Relaxed surfaces of Sc5SiSe5 (Cm)

Miller indices refer to the conventional cell with roughly a = 6.7 Å, b = 11.5 Å, c = 6.7 Å, beta = 109.5°. A slab's termination, or an adsorbate's site, needn't be the most stable one. Unless it was free, the lattice is the bulk crystal's, which may come from another functional.

A (10-1) slab (20 Sc, 20 Se and 4 Si atoms), relaxed in r2SCAN with the first 22 atoms held:
44
Lattice="7.6962 0 0 0 11.5645 0 0 0 23.2236" pbc="T T F"
Si 3.854 0 10.243
Se 7.69 0 10.225
Sc 1.917 5.782 10.183
Sc 1.986 1.863 10.307
Sc 5.713 1.866 10.284
Se 0.013 3.813 10.29
Se 3.851 3.855 10.28
Se 3.851 7.709 10.28
Se 0.013 7.751 10.29
Sc 1.986 9.702 10.307
Sc 5.713 9.699 10.284
Sc 3.843 0 12.916
Se 5.778 1.927 13.013
Se 1.94 1.969 13.024
Sc 3.913 3.92 13.04
Sc 7.639 3.916 13.017
Se 1.921 5.782 12.958
Si 5.781 5.782 12.976
Sc 3.913 7.645 13.04
Sc 7.639 7.648 13.017
Se 1.94 9.595 13.024
Se 5.778 9.638 13.013
Se 5.743 5.782 7.163
Si 1.943 5.782 7.45
Se 1.867 1.971 7.473
Se 5.833 1.985 7.482
Se 1.867 9.594 7.473
Se 5.833 9.579 7.482
Sc 7.694 0 7.645
Sc 0.024 3.922 7.698
Sc 3.812 3.894 7.673
Sc 0.024 7.642 7.698
Sc 3.812 7.671 7.673
Sc 1.837 1.895 15.639
Sc 5.885 1.852 15.632
Sc 5.746 5.782 15.563
Sc 1.837 9.67 15.639
Sc 5.885 9.712 15.632
Se 3.841 0 15.76
Se 3.924 3.752 15.829
Se 7.674 3.835 15.785
Se 7.674 7.729 15.785
Se 3.924 7.813 15.829
Si 0.041 0 16.135

A (131) slab (20 Sc, 20 Se and 4 Si atoms), relaxed in r2SCAN with the first 22 atoms held:
44
Lattice="8.6134 0 0 3.462 10.3703 0 0 0 23.2456" pbc="T T F"
Se 7.801 6.019 10.239
Sc 3.468 10.358 10.173
Se 6.038 0.856 10.262
Sc 3.479 1.814 10.254
Se 9.462 2.581 10.298
Sc 6.819 3.472 10.261
Si 4.335 4.347 10.263
Sc 1.813 5.123 10.257
Se 2.604 7.769 10.261
Sc 8.622 8.609 10.349
Se 6.064 9.552 10.255
Sc 4.314 4.309 12.897
Se 3.451 1.719 12.984
Se 6.91 3.502 12.978
Se 1.733 5.176 12.985
Sc 7.788 6.134 12.977
Se 5.157 6.902 13.021
Sc 11.128 7.793 12.984
Si 8.643 8.668 12.987
Sc 6.121 9.444 12.981
Se 3.496 10.34 12.962
Sc 0.855 2.559 13.072
Se 5.233 6.884 7.113
Se 3.554 1.668 7.455
Se 6.855 3.484 7.467
Se 10.352 5.285 7.46
Se 8.622 8.601 7.456
Si 3.473 10.331 7.493
Sc 6.142 0.82 7.656
Sc 4.295 4.286 7.71
Sc 7.745 6.004 7.676
Sc 2.703 7.838 7.657
Sc 5.95 9.51 7.66
Sc 8.646 8.617 15.526
Sc 8.568 0.104 15.585
Sc 3.375 1.75 15.581
Sc 6.979 3.372 15.586
Sc 5.131 6.835 15.59
Se 4.392 4.273 15.743
Si 0.871 2.55 15.753
Se 7.669 6.068 15.797
Se 2.629 7.857 15.778
Se 6.02 9.469 15.828
Se 5.985 0.846 16.129
